Relaxed point defects in ZnMo2O7 (P21)

Each is one defect in a periodic cell, named by the atoms that it adds and removes. Nearby atoms may have rearranged, and its site needn't be the most stable one. Unless it was free, the lattice is the bulk crystal's, which may come from another functional.

Bi in place of one Zn atom (BiMo12O42Zn5, charge +1), loosely relaxed in r2SCAN:
60
Lattice="4.9457 0 8.4462 5.2569 -8.8428 0.6955 10.825 0 -6.3597" pbc="T T T"
O 10.738 -0.692 -5.178
O 12.514 -4.017 -5.089
O 13.393 -8.492 -4.152
O 8.959 -3.65 -3.52
Mo 12.765 -3.127 -3.43
O 12.25 -1.472 -2.915
O 14.252 -3.595 -2.683
Bi 16.601 -8.394 -2.576
O 11.597 -4.071 -2.572
O 9.457 -0.39 -2.263
O 9.326 -6.253 -2.031
Zn 9.79 -4.351 -1.814
O 12.193 -8.169 -1.616
Mo 8.634 -7.794 -1.607
O 14.623 -6.583 -1.306
Zn 15.112 -4.638 -1.021
Mo 13.711 -8.009 -0.784
O 8.242 -3.673 -0.753
O 17.587 -7.885 -0.627
O 5.488 -4.25 -0.567
O 7.434 -6.284 -0.112
O 13.485 -3.985 -0.052
O 10.717 -4.542 0.007
O 8.966 -8.541 0.124
Mo 7.056 -4.61 0.111
O 12.624 -6.563 0.533
Mo 12.237 -4.883 0.769
O 16.002 -4.713 0.816
O 13.925 -8.767 0.936
Mo 3.646 -0.16 1.209
O 3.119 -1.793 1.45
O 19.48 -8.761 1.577
O 18.155 -6.364 1.626
Mo 17.549 -4.743 1.63
O 7.032 -4.202 1.924
Mo 8.811 -0.303 2.045
O 8.444 -1.969 2.314
O 12.111 -4.514 2.58
O 13.394 -2.226 2.566
Mo 14.061 -0.642 2.572
O 10.451 -8.8 2.661
O 7.753 -7.956 2.724
O 15.676 -8.767 3.336
O 12.902 -8.204 3.612
Mo 7.147 -3.454 3.663
Zn 5.966 -0.016 3.847
O 6.415 -1.921 4.043
Mo 12.312 -3.578 4.236
O 8.688 -3.681 4.442
Zn 11.193 -0.118 4.444
O 6.066 -4.581 4.463
O 11.566 -2.029 4.531
O 4.074 -0.01 4.57
O 11.351 -4.616 5.241
O 9.304 -0.059 5.236
O 9.158 -6.289 6.039
Zn 9.538 -4.36 6.111
O 11.969 -8.025 6.208
Mo 8.419 -7.82 6.322
O 7.829 -3.792 7.048

Bi in place of one Zn atom (BiMo12O42Zn5, charge -1, atomic moments summing to 1.8 μB), loosely relaxed in r2SCAN:
60
Lattice="4.9457 0 8.4462 5.2569 -8.8428 0.6955 10.825 0 -6.3597" pbc="T T T"
O 12.434 -4.002 -5.168
O 10.71 -0.726 -5.108
O 13.344 -8.523 -4.162
O 8.938 -3.614 -3.518
Mo 12.76 -3.131 -3.466
O 12.207 -1.538 -2.87
O 14.26 -3.653 -2.747
O 11.595 -4.153 -2.635
Bi 16.465 -8.374 -2.4
O 9.515 -0.41 -2.118
O 9.364 -6.249 -1.955
Zn 9.814 -4.324 -1.833
O 12.137 -8.303 -1.623
Mo 8.637 -7.797 -1.569
O 14.727 -6.625 -1.39
Zn 15.123 -4.718 -1.122
Mo 13.607 -7.947 -0.759
O 8.235 -3.679 -0.779
O 5.469 -4.228 -0.619
O 17.531 -7.955 -0.506
O 7.407 -6.264 -0.081
O 13.585 -3.884 -0.075
O 10.768 -4.294 0
Mo 7.028 -4.587 0.091
O 8.958 -8.548 0.151
O 12.592 -6.432 0.342
Mo 12.29 -4.749 0.701
O 16.018 -4.813 0.751
O 13.846 -8.695 1.027
Mo 3.634 -0.193 1.245
O 3.064 -1.833 1.474
O 19.533 -8.786 1.616
Mo 17.552 -4.752 1.594
O 18.235 -6.346 1.654
O 6.992 -4.131 1.88
O 5.208 -0.039 1.979
Mo 8.74 -0.241 2.086
O 8.356 -1.924 2.346
O 12.178 -4.576 2.545
O 13.372 -2.265 2.546
Mo 14.067 -0.666 2.589
O 7.803 -7.965 2.754
O 15.623 -8.694 3.335
Mo 7.168 -3.393 3.64
O 12.838 -8.127 3.675
O 6.416 -1.901 4.134
Mo 12.315 -3.582 4.178
O 6.103 -4.563 4.405
O 8.717 -3.662 4.395
O 11.49 -2.067 4.434
Zn 11.163 -0.135 4.417
Zn 11.181 -8.839 4.604
O 4.066 -0.034 4.581
O 11.353 -4.624 5.186
O 9.269 -0.075 5.231
O 9.094 -6.268 5.907
Zn 9.519 -4.384 6.061
O 11.955 -8.002 6.275
Mo 8.415 -7.81 6.359
O 7.813 -3.771 7

Bi in place of one Zn atom (BiMo12O42Zn5, charge -2, atomic moments summing to 0.9 μB), loosely relaxed in r2SCAN:
60
Lattice="4.9457 0 8.4462 5.2569 -8.8428 0.6955 10.825 0 -6.3597" pbc="T T T"
O 12.381 -3.976 -5.184
O 10.684 -0.686 -5.042
O 13.289 -8.517 -4.157
O 8.945 -3.589 -3.554
Mo 12.736 -3.083 -3.478
O 14.246 -3.609 -2.796
O 12.224 -1.511 -2.842
O 11.588 -4.126 -2.654
Bi 16.413 -8.268 -2.326
O 9.352 -6.223 -1.988
O 9.568 -0.349 -1.998
Zn 9.799 -4.296 -1.856
O 12.131 -8.392 -1.583
Mo 8.618 -7.762 -1.564
O 14.728 -6.634 -1.482
Zn 15.129 -4.732 -1.172
O 8.235 -3.651 -0.788
Mo 13.55 -7.896 -0.714
O 5.458 -4.172 -0.61
O 17.529 -7.887 -0.461
O 7.407 -6.25 -0.118
O 13.681 -3.827 -0.104
O 10.772 -4.27 -0.026
Mo 7.024 -4.568 0.075
O 8.984 -8.514 0.152
O 12.659 -6.374 0.22
Mo 12.332 -4.671 0.64
O 16.041 -4.889 0.739
O 13.743 -8.674 1.067
Mo 3.625 -0.186 1.234
O 2.971 -1.809 1.422
O 19.575 -8.766 1.639
Mo 17.554 -4.753 1.6
O 18.273 -6.331 1.719
O 7.005 -4.136 1.858
O 5.202 -0.131 1.976
Mo 8.684 -0.207 2.12
O 8.302 -1.899 2.409
O 12.214 -4.572 2.527
O 13.392 -2.235 2.511
Mo 14.064 -0.635 2.614
O 7.855 -7.912 2.744
O 15.573 -8.631 3.336
Mo 7.174 -3.371 3.627
O 12.772 -8.096 3.718
Zn 5.895 -0.017 3.938
Mo 12.307 -3.603 4.147
O 6.367 -1.917 4.18
O 11.435 -2.093 4.348
O 6.09 -4.574 4.363
O 8.712 -3.698 4.393
Zn 11.128 -0.16 4.417
O 4.037 -0.004 4.573
O 11.363 -4.629 5.207
O 9.253 -0.052 5.234
O 9.157 -6.26 5.978
Zn 9.534 -4.361 6.057
O 11.931 -8.022 6.312
Mo 8.423 -7.781 6.396
O 7.806 -3.771 6.997

Bi in place of one Zn atom (BiMo12O42Zn5, atomic moments summing to 0.9 μB), loosely relaxed in r2SCAN:
60
Lattice="4.9457 0 8.4462 5.2569 -8.8428 0.6955 10.825 0 -6.3597" pbc="T T T"
O 10.731 -0.637 -5.183
O 12.463 -3.985 -5.108
O 13.381 -8.472 -4.152
O 8.955 -3.668 -3.531
Mo 12.752 -3.085 -3.433
O 12.23 -1.46 -2.913
O 14.243 -3.563 -2.687
O 11.594 -4.068 -2.588
Bi 16.439 -8.319 -2.484
O 9.524 -0.408 -2.216
O 9.329 -6.262 -2.029
Zn 9.804 -4.352 -1.828
O 12.159 -8.262 -1.613
Mo 8.626 -7.803 -1.608
O 14.751 -6.632 -1.373
Zn 15.096 -4.702 -1.076
Mo 13.649 -7.982 -0.755
O 8.251 -3.684 -0.76
O 17.584 -7.865 -0.608
O 5.489 -4.236 -0.56
O 7.425 -6.285 -0.119
O 13.517 -3.921 -0.057
O 10.739 -4.512 -0.005
O 8.957 -8.531 0.12
Mo 7.059 -4.609 0.108
O 12.679 -6.51 0.471
Mo 12.271 -4.839 0.741
O 16.011 -4.689 0.781
O 13.947 -8.797 0.982
Mo 3.639 -0.158 1.216
O 3.086 -1.795 1.446
O 19.458 -8.755 1.575
O 18.162 -6.326 1.636
Mo 17.542 -4.708 1.624
O 7.044 -4.213 1.916
Mo 8.811 -0.32 2.055
O 8.409 -1.993 2.334
O 12.126 -4.515 2.566
O 13.411 -2.221 2.588
Mo 14.058 -0.623 2.583
O 10.46 -8.835 2.658
O 7.799 -7.942 2.734
O 15.684 -8.775 3.34
O 12.9 -8.198 3.621
Mo 7.163 -3.426 3.653
Zn 5.967 -0.008 3.84
O 6.42 -1.91 4.082
Mo 12.309 -3.593 4.226
O 6.071 -4.559 4.426
Zn 11.185 -0.136 4.441
O 8.69 -3.681 4.453
O 11.543 -2.054 4.505
O 11.344 -4.627 5.237
O 9.272 -0.081 5.23
O 9.327 -8.841 5.265
O 9.157 -6.272 6.042
Zn 9.535 -4.348 6.121
O 11.952 -8.027 6.221
Mo 8.416 -7.807 6.323
O 7.836 -3.748 7.059

Bi in place of one Zn atom (BiMo12O42Zn5, charge +2, atomic moments summing to 0.9 μB), loosely relaxed in r2SCAN:
60
Lattice="4.9457 0 8.4462 5.2569 -8.8428 0.6955 10.825 0 -6.3597" pbc="T T T"
O 12.516 -4.11 -5.095
O 10.763 -0.486 -5.112
O 9.005 -3.618 -3.511
Mo 12.777 -3.28 -3.425
O 12.231 -1.649 -2.779
O 14.294 -3.718 -2.745
O 11.646 -4.261 -2.569
Bi 16.682 -8.602 -2.447
O 9.484 -0.316 -2.291
O 9.266 -6.269 -2.031
Zn 9.79 -4.386 -1.817
O 12.195 -8.127 -1.658
Mo 8.558 -7.796 -1.597
O 14.578 -6.511 -1.319
Zn 15.145 -4.608 -1.023
Mo 13.675 -7.913 -0.785
O 8.232 -3.723 -0.759
O 17.543 -7.785 -0.6
O 5.473 -4.25 -0.57
O 7.389 -6.318 -0.122
O 13.507 -3.94 -0.081
O 10.744 -4.475 -0.002
O 8.849 -8.574 0.148
Mo 7.035 -4.636 0.11
O 12.635 -6.519 0.515
Mo 12.261 -4.823 0.754
O 16.001 -4.742 0.817
O 13.882 -8.754 0.883
Mo 3.549 -0.193 1.216
O 2.962 -1.805 1.481
O 19.54 -8.715 1.56
O 18.176 -6.406 1.561
Mo 17.554 -4.781 1.605
O 7.04 -4.221 1.922
O 5.11 -0.044 1.936
Mo 8.752 -0.292 2.01
O 8.406 -1.957 2.285
O 12.165 -4.411 2.555
O 13.509 -2.129 2.588
Mo 14.078 -0.519 2.581
O 7.69 -7.961 2.798
O 15.597 -8.74 3.337
O 12.819 -8.212 3.562
Mo 7.151 -3.459 3.654
Zn 5.919 -0.05 3.824
O 6.377 -1.94 4.017
O 18.252 -8.416 4.22
Mo 12.356 -3.525 4.24
O 8.697 -3.645 4.439
Zn 11.113 -0.092 4.436
O 6.099 -4.592 4.48
O 11.634 -1.964 4.524
O 9.264 -8.818 5.241
O 11.376 -4.556 5.226
O 9.265 -0.062 5.282
O 9.212 -6.267 6.027
Zn 9.559 -4.307 6.095
O 11.915 -8.039 6.17
Mo 8.427 -7.758 6.328
O 7.815 -3.802 7.043

Bi in place of one Zn atom (BiMo12O42Zn5, charge -3), loosely relaxed in r2SCAN:
60
Lattice="4.9457 0 8.4462 5.2569 -8.8428 0.6955 10.825 0 -6.3597" pbc="T T T"
O 12.449 -4.038 -5.22
O 10.68 -0.903 -5.044
O 13.339 -8.623 -4.133
O 8.928 -3.62 -3.589
Mo 12.808 -3.111 -3.506
O 14.27 -3.739 -2.806
O 11.581 -4.166 -2.742
O 12.204 -1.58 -2.733
Bi 16.429 -8.466 -2.315
O 9.378 -6.25 -1.964
Zn 9.859 -4.324 -1.888
O 9.552 -0.419 -1.918
O 12.147 -8.433 -1.559
Mo 8.602 -7.786 -1.561
O 14.756 -6.689 -1.477
Zn 15.169 -4.794 -1.174
O 8.291 -3.685 -0.831
Mo 13.564 -7.905 -0.695
O 5.487 -4.087 -0.617
O 17.571 -7.871 -0.485
O 7.373 -6.256 -0.171
O 13.77 -3.833 -0.092
Mo 7.049 -4.561 0.039
O 10.843 -4.184 -0.035
O 8.929 -8.574 0.143
O 12.662 -6.357 0.176
Mo 12.384 -4.646 0.629
O 16.048 -5.021 0.756
O 13.781 -8.622 1.114
Mo 3.59 -0.146 1.253
O 19.623 -8.833 1.642
Mo 17.567 -4.874 1.611
O 3.017 -1.808 1.561
O 18.324 -6.45 1.743
O 7.081 -4.144 1.835
Mo 8.737 -0.171 2.16
O 13.305 -2.305 2.422
O 8.389 -1.873 2.42
O 12.21 -4.647 2.528
Mo 14.071 -0.749 2.599
O 10.42 -8.768 2.677
O 7.699 -7.907 2.667
O 15.623 -8.559 3.371
Mo 7.187 -3.379 3.595
O 12.787 -8.088 3.74
Zn 5.88 -0.003 3.922
O 6.305 -1.926 4.032
Mo 12.286 -3.652 4.13
O 11.414 -2.135 4.324
O 6.119 -4.58 4.367
O 8.716 -3.669 4.414
Zn 11.138 -0.201 4.451
O 11.344 -4.673 5.207
O 9.263 -0.076 5.228
O 9.265 -8.836 5.262
O 9.253 -6.305 6.089
Zn 9.532 -4.373 6.062
O 11.909 -8.083 6.313
Mo 8.435 -7.797 6.441
O 7.798 -3.876 6.989

Bi in place of one Zn atom (BiMo12O42Zn5, charge +3), loosely relaxed in HSE06:
60
Lattice="4.9457 0 8.4462 5.2569 -8.8428 0.6955 10.825 0 -6.3597" pbc="T T T"
O 12.581 -4.213 -5.143
O 10.776 -0.119 -4.962
O 9.048 -3.641 -3.509
Mo 12.782 -3.454 -3.476
Bi 11.498 -0.007 -3.024
O 14.314 -3.786 -2.845
O 12.092 -1.897 -2.697
O 11.732 -4.487 -2.636
O 9.611 -0.165 -2.323
O 9.217 -6.321 -2
Zn 9.809 -4.448 -1.825
O 12.315 -8.13 -1.632
Mo 8.497 -7.802 -1.512
O 14.537 -6.391 -1.327
Zn 15.204 -4.521 -1.069
O 8.233 -3.787 -0.75
O 17.465 -7.851 -0.681
Mo 13.718 -7.777 -0.739
O 5.501 -4.276 -0.632
O 7.37 -6.343 -0.117
O 13.504 -3.886 -0.145
O 10.807 -4.451 -0.029
Mo 7.025 -4.665 0.092
O 8.674 -8.601 0.273
O 12.703 -6.463 0.502
Mo 12.311 -4.76 0.72
O 15.993 -4.603 0.793
O 14.018 -8.663 0.863
Mo 3.408 -0.229 1.296
O 18.038 -6.439 1.399
Mo 17.537 -4.79 1.53
O 2.811 -1.821 1.543
O 19.572 -8.58 1.61
O 7.027 -4.217 1.882
Mo 8.742 -0.279 1.983
O 4.959 -0.097 1.971
O 8.409 -1.934 2.202
O 12.277 -4.276 2.486
Mo 14.121 -0.338 2.64
O 13.717 -1.967 2.66
O 7.568 -8.027 3
O 15.502 -8.736 3.451
O 12.756 -8.248 3.477
Mo 7.175 -3.473 3.6
Zn 5.915 -0.091 3.829
O 6.395 -1.976 3.964
O 18.163 -8.358 4.163
Mo 12.425 -3.519 4.222
O 6.159 -4.591 4.444
O 8.714 -3.639 4.368
O 11.729 -1.97 4.513
Zn 11.042 -0.138 4.536
O 3.954 0.001 4.643
O 11.418 -4.559 5.132
O 9.255 -0.086 5.495
O 9.176 -6.313 6.002
Zn 9.597 -4.307 6.017
O 11.926 -8.07 6.161
Mo 8.372 -7.751 6.345
O 7.826 -3.856 7.004

Bi in place of one Zn atom (BiMo12O42Zn5, charge +2, atomic moments summing to 0.9 μB), loosely relaxed in HSE06:
60
Lattice="4.9457 0 8.4462 5.2569 -8.8428 0.6955 10.825 0 -6.3597" pbc="T T T"
O 12.525 -4.1 -5.098
O 10.754 -0.474 -5.095
O 8.978 -3.632 -3.519
Mo 12.773 -3.29 -3.44
O 14.267 -3.715 -2.758
O 12.226 -1.667 -2.793
O 11.65 -4.25 -2.597
Bi 16.682 -8.632 -2.446
O 9.52 -0.289 -2.271
O 9.262 -6.295 -1.998
Zn 9.786 -4.399 -1.816
O 12.248 -8.134 -1.654
Mo 8.566 -7.809 -1.574
O 14.557 -6.497 -1.296
Zn 15.154 -4.589 -1.021
Mo 13.693 -7.897 -0.775
O 8.228 -3.734 -0.736
O 17.556 -7.805 -0.637
O 5.496 -4.237 -0.567
O 7.375 -6.3 -0.109
O 13.495 -3.947 -0.064
O 10.773 -4.483 0.003
Mo 7.035 -4.633 0.117
O 8.825 -8.58 0.171
O 12.641 -6.515 0.506
Mo 12.269 -4.832 0.757
O 16.015 -4.715 0.826
O 13.895 -8.743 0.875
Mo 3.524 -0.194 1.224
O 2.972 -1.798 1.483
O 19.532 -8.698 1.57
O 18.146 -6.389 1.559
Mo 17.55 -4.776 1.611
O 7.047 -4.209 1.916
O 5.061 -0.023 1.946
Mo 8.756 -0.29 1.993
O 8.426 -1.939 2.27
O 12.182 -4.419 2.543
O 13.535 -2.109 2.573
Mo 14.09 -0.513 2.576
O 7.654 -7.985 2.804
O 15.574 -8.729 3.335
O 12.827 -8.225 3.536
Mo 7.149 -3.461 3.637
Zn 5.928 -0.05 3.829
O 6.388 -1.952 3.989
O 18.259 -8.434 4.197
Mo 12.353 -3.543 4.222
O 6.099 -4.573 4.449
O 8.67 -3.646 4.427
Zn 11.115 -0.108 4.437
O 11.642 -1.993 4.482
O 11.371 -4.553 5.195
O 9.266 -8.801 5.282
O 9.27 -0.058 5.324
O 9.188 -6.281 6.052
Zn 9.555 -4.305 6.093
O 11.947 -8.049 6.185
Mo 8.412 -7.759 6.34
O 7.805 -3.811 7.06

Bi in place of one Zn atom (BiMo12O42Zn5, charge +1), loosely relaxed in HSE06:
60
Lattice="4.9457 0 8.4462 5.2569 -8.8428 0.6955 10.825 0 -6.3597" pbc="T T T"
O 10.724 -0.678 -5.177
O 12.513 -4 -5.091
O 13.402 -8.502 -4.174
O 8.93 -3.661 -3.53
Mo 12.763 -3.134 -3.44
O 12.253 -1.488 -2.935
O 14.228 -3.593 -2.694
Bi 16.611 -8.427 -2.574
O 11.597 -4.052 -2.597
O 9.471 -0.376 -2.236
O 9.319 -6.276 -2.006
Zn 9.789 -4.361 -1.815
O 12.232 -8.172 -1.609
Mo 8.641 -7.804 -1.588
O 14.624 -6.588 -1.286
Zn 15.111 -4.632 -1.02
Mo 13.731 -8.004 -0.781
O 8.234 -3.685 -0.738
O 17.615 -7.891 -0.643
O 5.508 -4.242 -0.562
O 7.42 -6.268 -0.102
O 10.739 -4.546 0.013
O 13.473 -3.997 -0.034
O 8.955 -8.541 0.14
Mo 7.055 -4.609 0.117
O 12.623 -6.554 0.53
Mo 12.239 -4.889 0.773
O 16.02 -4.696 0.823
O 13.926 -8.759 0.933
Mo 3.634 -0.162 1.211
O 3.128 -1.783 1.451
O 19.47 -8.755 1.581
O 18.129 -6.341 1.636
Mo 17.545 -4.731 1.643
O 7.04 -4.19 1.916
Mo 8.812 -0.303 2.033
O 8.455 -1.953 2.307
O 12.117 -4.511 2.568
O 13.412 -2.21 2.558
Mo 14.069 -0.637 2.564
O 10.419 -8.797 2.662
O 7.744 -7.976 2.72
O 15.653 -8.76 3.333
O 12.91 -8.218 3.592
Mo 7.143 -3.458 3.648
Zn 5.97 -0.021 3.851
O 6.421 -1.938 4.019
Mo 12.305 -3.583 4.216
O 6.062 -4.565 4.431
O 8.656 -3.687 4.433
Zn 11.2 -0.119 4.445
O 11.576 -2.044 4.5
O 11.345 -4.602 5.211
O 9.33 -8.841 5.292
O 9.311 -0.05 5.27
O 9.146 -6.305 6.067
Zn 9.531 -4.362 6.111
O 11.999 -8.038 6.219
Mo 8.422 -7.826 6.337
O 7.817 -3.796 7.068

Bi in place of one Zn atom (BiMo12O42Zn5, atomic moments summing to 0.9 μB), loosely relaxed in HSE06:
60
Lattice="4.9457 0 8.4462 5.2569 -8.8428 0.6955 10.825 0 -6.3597" pbc="T T T"
O 10.697 -0.635 -5.172
O 12.451 -3.956 -5.111
O 13.384 -8.486 -4.181
O 8.92 -3.679 -3.538
Mo 12.744 -3.075 -3.439
O 12.224 -1.467 -2.928
O 14.212 -3.552 -2.692
O 11.589 -4.041 -2.609
Bi 16.418 -8.324 -2.462
O 9.55 -0.416 -2.178
O 9.329 -6.287 -1.996
Zn 9.803 -4.363 -1.829
O 12.196 -8.267 -1.623
Mo 8.634 -7.817 -1.589
O 14.761 -6.646 -1.371
Zn 15.1 -4.723 -1.084
Mo 13.647 -7.977 -0.749
O 8.251 -3.695 -0.745
O 17.61 -7.883 -0.602
O 5.512 -4.212 -0.567
O 7.401 -6.259 -0.106
O 10.773 -4.519 0.002
O 13.502 -3.946 -0.045
O 8.945 -8.53 0.131
Mo 7.058 -4.599 0.113
O 12.685 -6.514 0.482
Mo 12.279 -4.852 0.75
O 16.02 -4.666 0.788
O 13.97 -8.81 0.984
Mo 3.632 -0.163 1.219
O 3.092 -1.789 1.457
O 19.456 -8.749 1.58
Mo 17.529 -4.688 1.637
O 18.124 -6.295 1.663
O 7.049 -4.187 1.905
Mo 8.812 -0.321 2.041
O 8.428 -1.978 2.324
O 12.134 -4.522 2.553
O 13.421 -2.215 2.572
Mo 14.057 -0.627 2.571
O 10.437 -8.827 2.657
O 7.815 -7.96 2.724
O 15.663 -8.775 3.335
O 12.911 -8.206 3.59
Mo 7.165 -3.424 3.637
Zn 5.977 -0.005 3.836
O 6.436 -1.918 4.054
Mo 12.3 -3.598 4.206
O 6.077 -4.536 4.395
O 8.668 -3.682 4.439
Zn 11.189 -0.135 4.436
O 11.555 -2.066 4.475
O 11.335 -4.618 5.195
O 9.334 -8.831 5.293
O 9.279 -0.075 5.262
O 9.143 -6.291 6.08
Zn 9.523 -4.352 6.12
O 11.983 -8.034 6.229
Mo 8.421 -7.819 6.336
O 7.822 -3.753 7.076

Bi in place of one Zn atom (BiMo12O42Zn5, charge -1, atomic moments summing to 1.8 μB), loosely relaxed in HSE06:
60
Lattice="4.9457 0 8.4462 5.2569 -8.8428 0.6955 10.825 0 -6.3597" pbc="T T T"
O 12.441 -3.943 -5.157
O 10.685 -0.71 -5.183
O 8.922 -3.654 -3.516
Mo 12.746 -3.123 -3.449
O 12.211 -1.549 -2.902
O 14.225 -3.611 -2.718
O 11.599 -4.136 -2.644
Bi 16.452 -8.323 -2.32
O 9.541 -0.402 -2.068
O 9.384 -6.279 -1.896
Zn 9.811 -4.338 -1.825
O 12.193 -8.296 -1.646
Mo 8.685 -7.829 -1.552
O 14.744 -6.643 -1.392
Zn 15.126 -4.735 -1.107
O 8.236 -3.693 -0.756
Mo 13.612 -7.954 -0.744
O 5.495 -4.248 -0.644
O 17.448 -7.972 -0.462
O 7.396 -6.236 -0.032
O 10.788 -4.326 0.011
O 13.558 -3.911 -0.041
Mo 7.025 -4.577 0.1
O 8.958 -8.559 0.156
O 12.595 -6.449 0.369
Mo 12.286 -4.778 0.72
O 16.044 -4.715 0.756
O 14.199 -0.065 0.86
O 13.834 -8.695 1.038
Mo 3.642 -0.188 1.253
O 3.094 -1.816 1.489
Mo 17.559 -4.685 1.604
O 18.193 -6.271 1.68
O 6.968 -4.09 1.87
O 5.215 -0.041 1.934
Mo 8.718 -0.243 2.084
O 8.379 -1.92 2.321
O 12.166 -4.577 2.538
Mo 14.064 -0.694 2.547
O 13.383 -2.295 2.588
O 7.853 -7.956 2.753
O 15.573 -8.677 3.347
Mo 7.165 -3.387 3.629
O 12.817 -8.169 3.676
O 6.469 -1.897 4.126
O 18.314 -8.516 4.216
Mo 12.327 -3.574 4.167
O 6.097 -4.531 4.376
O 8.692 -3.659 4.374
Zn 11.228 -0.123 4.372
O 11.533 -2.067 4.457
Zn 11.135 -8.835 4.631
O 4.069 -0.065 4.565
O 11.351 -4.621 5.123
O 9.307 -0.073 5.257
O 8.978 -6.282 5.804
Zn 9.506 -4.444 6.04
O 12.023 -8.003 6.308
Mo 8.387 -7.83 6.322
O 7.832 -3.739 7.027

Bi in place of one Zn atom (BiMo12O42Zn5, charge -2, atomic moments summing to 0.9 μB), loosely relaxed in HSE06:
60
Lattice="4.9457 0 8.4462 5.2569 -8.8428 0.6955 10.825 0 -6.3597" pbc="T T T"
O 12.378 -3.909 -5.203
O 10.69 -0.674 -5.114
O 8.925 -3.692 -3.549
Mo 12.721 -3.099 -3.476
O 14.235 -3.593 -2.84
O 12.208 -1.559 -2.846
O 11.612 -4.159 -2.67
Bi 16.391 -8.261 -2.219
O 9.344 -6.266 -1.936
O 9.559 -0.339 -1.915
Zn 9.81 -4.309 -1.825
O 12.176 -8.291 -1.669
Mo 8.682 -7.817 -1.553
O 14.755 -6.642 -1.497
Zn 15.102 -4.746 -1.139
O 8.188 -3.651 -0.777
Mo 13.535 -7.861 -0.714
O 5.456 -4.227 -0.589
O 17.445 -7.905 -0.385
O 13.682 -3.803 -0.143
O 7.39 -6.206 -0.03
O 10.735 -4.34 -0.013
Mo 7.012 -4.548 0.108
O 8.998 -8.496 0.167
O 12.745 -6.357 0.275
Mo 12.334 -4.613 0.622
O 16.096 -4.836 0.736
O 14.279 -0.029 0.879
O 13.673 -8.688 1.068
Mo 3.628 -0.145 1.258
O 2.984 -1.746 1.442
Mo 17.581 -4.705 1.604
O 18.282 -6.268 1.74
O 6.968 -4.069 1.88
O 5.202 -0.111 1.957
Mo 8.64 -0.208 2.1
O 8.307 -1.889 2.358
O 13.466 -2.286 2.536
O 12.227 -4.595 2.554
Mo 14.095 -0.681 2.557
O 7.897 -7.87 2.759
O 15.51 -8.646 3.327
Mo 7.154 -3.362 3.643
O 12.763 -8.137 3.734
Mo 12.313 -3.659 4.135
O 18.277 -8.54 4.199
O 6.456 -1.889 4.202
O 11.485 -2.13 4.312
Zn 11.215 -0.193 4.341
O 6.084 -4.522 4.365
O 8.678 -3.662 4.377
O 4.022 -0.025 4.564
Zn 11.101 -8.838 4.672
O 11.332 -4.645 5.171
O 9.296 -0.075 5.26
O 8.995 -6.249 5.838
Zn 9.53 -4.402 6.051
O 12.003 -8.026 6.36
Mo 8.389 -7.785 6.371
O 7.829 -3.731 7.018

Rh in place of one Zn atom (Mo12O42RhZn5, charge +1), loosely relaxed in r2SCAN:
60
Lattice="4.9457 0 8.4462 5.2569 -8.8428 0.6955 10.825 0 -6.3597" pbc="T T T"
O 12.502 -4.131 -5.167
O 10.689 -0.127 -4.97
O 13.186 -8.3 -4.137
O 9.025 -3.71 -3.488
Mo 12.695 -3.286 -3.496
O 11.969 -1.689 -3.11
O 14.245 -3.561 -2.767
O 11.654 -4.327 -2.591
Rh 16.731 -8.689 -2.489
O 9.704 -0.182 -2.348
O 9.317 -6.311 -1.984
Zn 9.808 -4.423 -1.79
O 12.328 -8.197 -1.519
Mo 8.607 -7.82 -1.496
O 14.613 -6.395 -1.326
Zn 15.088 -4.474 -1.122
Mo 13.88 -7.896 -0.8
O 8.18 -3.742 -0.809
O 17.538 -8.218 -0.749
O 5.438 -4.427 -0.689
O 7.441 -6.339 -0.074
O 13.442 -3.832 -0.141
O 10.708 -4.52 0.006
Mo 6.996 -4.67 0.062
O 8.879 -8.514 0.274
O 12.733 -6.439 0.551
Mo 12.27 -4.772 0.734
O 15.953 -4.478 0.719
O 14.128 -8.639 0.923
Mo 3.538 -0.214 1.328
O 17.922 -6.4 1.363
O 3.097 -1.875 1.42
Mo 17.495 -4.725 1.491
O 19.417 -8.598 1.668
O 6.923 -4.168 1.844
Mo 8.799 -0.295 2.02
O 8.369 -1.962 2.183
O 12.203 -4.284 2.517
Mo 14.046 -0.351 2.718
O 10.337 -8.82 2.786
O 13.59 -2.008 2.791
O 10.349 -0.019 2.775
O 7.592 -8.143 2.964
O 12.864 -8.218 3.581
Mo 7.155 -3.447 3.588
Zn 5.967 -0.033 3.896
O 6.469 -1.916 4.052
O 8.718 -3.716 4.31
Mo 12.388 -3.53 4.256
O 6.081 -4.553 4.414
Zn 11.156 -0.117 4.589
O 11.673 -1.997 4.672
O 4.103 -0.135 4.731
O 11.372 -4.636 5.132
O 9.327 -0.111 5.429
O 8.963 -6.365 5.811
Zn 9.529 -4.483 5.96
O 11.975 -8.065 6.244
Mo 8.32 -7.899 6.291
O 7.851 -3.83 6.958
